Relaxed structures: P42/mnm MgF2(110) on P63/mmc MoTe2(0001)

4 cells of MgF2(110) on 7 of MoTe2(0001), with [001] along [1-100]; the film is strained by +1.5% and −4.3% in the plane and −0.1% along its normal. The learned potential PET-MAD placed the film on the substrate, for up to three pairs of terminations. DFT then relaxed up to 6 Å on each side of the interface, with the rest of the substrate held and the rest of the film rigid, and the same atoms of each slab alone.

The interface (96 F, 48 Mg, 28 Mo and 56 Te atoms), relaxed in r2SCAN+rVV10:
228
Lattice="0 6.1415 0 -12.4104 -3.0708 0 0 0 60.48" pbc="T T F"
Te -10.642 -2.047 7.058
Te -8.87 1.024 7.058
Te -5.324 1.024 7.058
Te -1.778 1.024 7.058
Te -7.097 4.094 7.058
Te -3.551 4.094 7.058
Te -0.005 4.094 7.058
Mo -8.872 -1.023 8.847
Mo -5.326 -1.023 8.847
Mo -10.644 2.048 8.847
Mo -7.099 2.048 8.847
Mo -3.553 2.048 8.847
Mo -0.007 2.048 8.847
Mo -1.78 5.119 8.847
Te -10.643 -2.047 10.641
Te -8.87 1.023 10.641
Te -5.325 1.024 10.641
Te -1.779 1.024 10.641
Te -7.098 4.094 10.641
Te -3.552 4.094 10.641
Te -0.006 4.094 10.641
Te -8.865 -1.024 14.119
Te -5.319 -1.024 14.119
Te -10.637 2.047 14.119
Te -7.092 2.047 14.119
Te -3.546 2.047 14.119
Te 0 2.047 14.119
Te -1.773 5.118 14.119
Mo -10.637 -2.047 15.914
Mo -8.865 1.024 15.914
Mo -5.319 1.024 15.914
Mo -1.773 1.024 15.914
Mo -7.092 4.094 15.914
Mo -3.546 4.094 15.914
Mo 0 4.094 15.914
Te -8.865 -1.024 17.709
Te -5.319 -1.024 17.709
Te -10.637 2.047 17.709
Te -7.092 2.047 17.709
Te -3.546 2.047 17.709
Te 0 2.047 17.709
Te -1.773 5.118 17.709
Te -10.637 -2.047 21.238
Te -8.865 1.024 21.238
Te -5.319 1.024 21.238
Te -1.773 1.024 21.238
Te -7.092 4.094 21.238
Te -3.546 4.094 21.238
Te 0 4.094 21.238
Mo -8.865 -1.024 23.034
Mo -5.319 -1.024 23.034
Mo -10.637 2.047 23.034
Mo -7.092 2.047 23.034
Mo -3.546 2.047 23.034
Mo 0 2.047 23.034
Mo -1.773 5.118 23.034
Te -10.637 -2.047 24.829
Te -8.865 1.024 24.829
Te -5.319 1.024 24.829
Te -1.773 1.024 24.829
Te -7.092 4.094 24.829
Te -3.546 4.094 24.829
Te 0 4.094 24.829
Te -12.4 -1.021 28.3
Te -8.854 -1.016 28.305
Te -5.31 -1.018 28.296
Te -7.087 2.05 28.299
Te -10.632 2.055 28.305
Te -3.538 2.054 28.307
Te -1.765 5.123 28.296
Mo -10.629 -2.037 30.1
Mo -8.857 1.034 30.099
Mo -5.32 1.023 30.093
Mo -1.758 1.022 30.094
Mo -7.076 4.094 30.09
Mo -3.537 4.113 30.096
Mo 0 4.095 30.091
Te -12.404 -1.019 31.898
Te -8.841 -1.016 31.874
Te -5.314 -1.019 31.893
Te -10.643 2.054 31.875
Te -7.084 2.052 31.9
Te -3.539 2.057 31.855
Te -1.76 5.122 31.895
F -9.715 0.508 34.58
F -3.506 0.492 34.579
F -9.711 3.579 34.58
F -3.505 3.596 34.584
F -11.73 2.042 35.645
F -5.521 2.043 35.644
F -11.72 -1.027 35.694
Mg -9.793 -1.027 35.717
F -5.517 -1.028 35.695
Mg -9.798 2.044 35.716
Mg -3.59 2.044 35.703
Mg -3.589 5.115 35.733
F -7.874 -1.028 35.847
F -1.671 2.042 35.84
Mg -6.69 0.51 35.944
Mg -0.484 0.508 35.944
F -7.88 2.043 35.881
Mg -6.689 3.576 35.945
Mg -0.486 3.578 35.945
F -1.673 5.115 35.897
F -9.859 0.51 37.118
F -3.655 0.519 37.118
F -9.86 3.577 37.118
F -3.656 3.568 37.12
F -6.642 0.509 37.86
F -0.435 0.51 37.861
F -6.641 3.577 37.861
F -0.436 3.577 37.861
F -8.562 -1.028 39.085
F -4.795 -1.027 39.146
Mg -9.79 0.508 39.088
Mg -3.585 0.509 39.088
F -11.002 2.043 39.148
F -8.564 2.043 39.09
F -2.357 2.043 39.09
Mg -9.79 3.579 39.088
Mg -3.585 3.577 39.088
F -2.359 5.114 39.084
F -11 -1.027 39.151
Mg -6.677 -1.027 39.159
Mg -6.679 2.043 39.16
F -4.797 2.043 39.153
Mg -0.472 2.043 39.161
Mg -0.474 5.114 39.159
F -6.686 0.508 40.412
F -0.481 0.508 40.412
F -6.686 3.579 40.412
F -0.481 3.579 40.412
F -9.787 0.508 41.097
F -3.582 0.508 41.097
F -9.787 3.579 41.097
F -3.582 3.579 41.097
F -11.674 -1.03 42.374
Mg -9.788 -1.027 42.374
F -7.902 -1.024 42.376
F -5.469 -1.03 42.374
Mg -6.685 0.509 42.374
Mg -0.48 0.509 42.374
F -11.674 2.041 42.374
Mg -9.788 2.043 42.374
F -7.902 2.047 42.376
F -5.469 2.041 42.374
Mg -3.583 2.043 42.374
F -1.696 2.047 42.376
Mg -6.685 3.579 42.374
Mg -0.48 3.579 42.374
Mg -3.583 5.114 42.374
F -1.696 5.117 42.376
F -9.789 0.508 43.652
F -3.584 0.508 43.652
F -9.789 3.579 43.652
F -3.584 3.579 43.652
F -6.685 0.508 44.337
F -0.48 0.508 44.337
F -6.685 3.579 44.337
F -0.48 3.579 44.337
F -11.004 -1.024 45.616
F -8.571 -1.03 45.614
Mg -6.685 -1.027 45.615
F -4.799 -1.024 45.616
Mg -9.788 0.509 45.615
Mg -3.582 0.509 45.615
F -11.004 2.047 45.616
F -8.571 2.041 45.614
Mg -6.685 2.043 45.615
F -4.799 2.047 45.616
F -2.366 2.041 45.614
Mg -0.48 2.043 45.615
Mg -9.788 3.58 45.615
Mg -3.582 3.579 45.615
F -2.366 5.112 45.614
Mg -0.48 5.114 45.615
F -6.686 0.508 46.893
F -0.481 0.508 46.893
F -6.686 3.579 46.893
F -0.481 3.579 46.893
F -9.787 0.508 47.578
F -3.582 0.508 47.578
F -9.787 3.579 47.578
F -3.582 3.579 47.578
Mg -9.788 -1.027 48.816
Mg -9.788 2.044 48.816
Mg -3.583 2.044 48.816
Mg -3.583 5.114 48.816
F -11.671 -1.028 48.874
F -7.906 -1.028 48.871
F -5.465 -1.028 48.874
Mg -6.686 0.508 48.915
Mg -0.481 0.508 48.915
F -11.671 2.043 48.874
F -7.906 2.043 48.871
F -5.465 2.043 48.874
F -1.701 2.043 48.871
Mg -6.686 3.579 48.915
Mg -0.481 3.579 48.915
F -1.701 5.114 48.871
F -9.784 0.508 50.111
F -3.579 0.508 50.111
F -9.784 3.579 50.111
F -3.579 3.579 50.111
F -6.688 0.509 50.889
F -0.483 0.509 50.889
F -6.688 3.58 50.889
F -0.483 3.58 50.889
Mg -9.787 0.509 52.009
Mg -3.582 0.509 52.009
Mg -9.787 3.58 52.009
Mg -3.582 3.58 52.009
F -10.963 -1.027 52.227
F -8.611 -1.026 52.247
F -4.758 -1.027 52.227
F -10.963 2.044 52.227
F -8.611 2.045 52.247
F -4.758 2.044 52.227
F -2.406 2.045 52.247
F -2.406 5.115 52.247
Mg -6.684 -1.024 52.311
Mg -6.684 2.047 52.311
Mg -0.478 2.047 52.311
Mg -0.478 5.118 52.311
F -6.681 0.511 53.45
F -0.476 0.511 53.45
F -6.681 3.582 53.45
F -0.476 3.582 53.45

The strained slab of P42/mnm MgF2(110) alone (96 F and 48 Mg atoms), relaxed in r2SCAN+rVV10:
144
Lattice="0 6.1415 0 -12.4104 -3.0708 0 0 0 32" pbc="T T F"
F -9.581 0.51 6.553
F -3.374 0.51 6.554
F -9.581 3.58 6.553
F -3.374 3.58 6.554
F -11.736 -1.026 7.533
F -5.531 -1.026 7.533
F -11.736 2.045 7.533
F -5.531 2.045 7.533
Mg -9.784 -1.026 7.664
Mg -9.784 2.045 7.664
Mg -3.578 2.045 7.665
Mg -3.578 5.116 7.665
F -7.872 -1.026 7.994
Mg -6.68 0.509 7.964
Mg -0.475 0.509 7.964
F -7.872 2.045 7.994
F -1.667 2.045 7.996
Mg -6.679 3.58 7.964
Mg -0.475 3.58 7.964
F -1.667 5.116 7.996
F -9.945 0.509 9.085
F -3.74 0.509 9.085
F -9.945 3.58 9.085
F -3.741 3.58 9.085
F -6.575 0.509 9.869
F -0.369 0.509 9.87
F -6.575 3.58 9.87
F -0.369 3.58 9.87
F -8.55 -1.026 11.036
F -8.55 2.044 11.036
F -2.345 2.044 11.036
F -2.345 5.115 11.036
Mg -9.787 0.509 11.06
Mg -3.582 0.509 11.06
Mg -9.787 3.58 11.06
Mg -3.582 3.58 11.06
F -10.985 -1.026 11.176
Mg -6.662 -1.027 11.158
F -4.78 -1.026 11.176
F -10.985 2.044 11.176
Mg -6.662 2.044 11.158
F -4.78 2.044 11.176
Mg -0.457 2.044 11.158
Mg -0.457 5.115 11.158
F -6.685 0.509 12.402
F -0.48 0.509 12.402
F -6.685 3.579 12.402
F -0.48 3.579 12.402
F -9.786 0.509 13.087
F -3.581 0.509 13.087
F -9.786 3.58 13.087
F -3.581 3.58 13.087
F -11.673 -1.029 14.364
Mg -9.786 -1.026 14.365
F -7.9 -1.023 14.366
F -5.468 -1.029 14.364
Mg -6.684 0.51 14.365
Mg -0.478 0.51 14.365
F -11.673 2.042 14.364
Mg -9.786 2.044 14.365
F -7.9 2.048 14.366
F -5.468 2.042 14.364
Mg -3.581 2.044 14.365
F -1.695 2.047 14.366
Mg -6.684 3.58 14.365
Mg -0.478 3.58 14.365
Mg -3.581 5.115 14.365
F -1.695 5.118 14.366
F -9.787 0.509 15.643
F -3.582 0.509 15.643
F -9.787 3.579 15.643
F -3.582 3.58 15.643
F -6.684 0.509 16.328
F -0.478 0.509 16.328
F -6.684 3.58 16.328
F -0.478 3.58 16.328
F -11.003 -1.023 17.607
F -8.57 -1.029 17.605
Mg -6.684 -1.026 17.605
F -4.798 -1.023 17.607
Mg -9.786 0.51 17.605
Mg -3.581 0.51 17.605
F -11.003 2.048 17.607
F -8.57 2.042 17.605
Mg -6.684 2.044 17.605
F -4.798 2.047 17.607
F -2.365 2.042 17.605
Mg -0.479 2.044 17.605
Mg -9.786 3.58 17.605
Mg -3.581 3.58 17.605
F -2.365 5.113 17.605
Mg -0.479 5.115 17.605
F -6.685 0.509 18.883
F -0.48 0.509 18.883
F -6.685 3.579 18.883
F -0.48 3.579 18.883
F -9.786 0.509 19.568
F -3.581 0.509 19.568
F -9.786 3.58 19.568
F -3.581 3.58 19.568
Mg -9.786 -1.026 20.806
Mg -9.786 2.044 20.806
Mg -3.581 2.045 20.806
Mg -3.581 5.115 20.806
F -11.669 -1.027 20.864
F -7.904 -1.027 20.861
F -5.464 -1.027 20.864
Mg -6.684 0.509 20.905
Mg -0.479 0.509 20.905
F -11.669 2.044 20.864
F -7.904 2.044 20.861
F -5.464 2.044 20.864
F -1.699 2.044 20.861
Mg -6.684 3.58 20.905
Mg -0.479 3.58 20.905
F -1.699 5.115 20.861
F -9.783 0.509 22.101
F -3.577 0.509 22.101
F -9.783 3.579 22.101
F -3.577 3.58 22.101
F -6.687 0.51 22.879
F -0.482 0.51 22.879
F -6.687 3.58 22.879
F -0.482 3.58 22.879
Mg -9.786 0.51 23.999
Mg -3.581 0.51 23.999
Mg -9.786 3.581 23.999
Mg -3.581 3.581 23.999
F -10.961 -1.026 24.217
F -8.61 -1.025 24.237
F -4.756 -1.026 24.217
F -10.961 2.045 24.217
F -8.61 2.046 24.237
F -4.756 2.045 24.217
F -2.404 2.046 24.237
F -2.404 5.116 24.237
Mg -6.682 -1.023 24.302
Mg -6.682 2.048 24.302
Mg -0.477 2.048 24.302
Mg -0.477 5.119 24.302
F -6.679 0.512 25.44
F -0.474 0.512 25.44
F -6.679 3.583 25.44
F -0.474 3.583 25.44
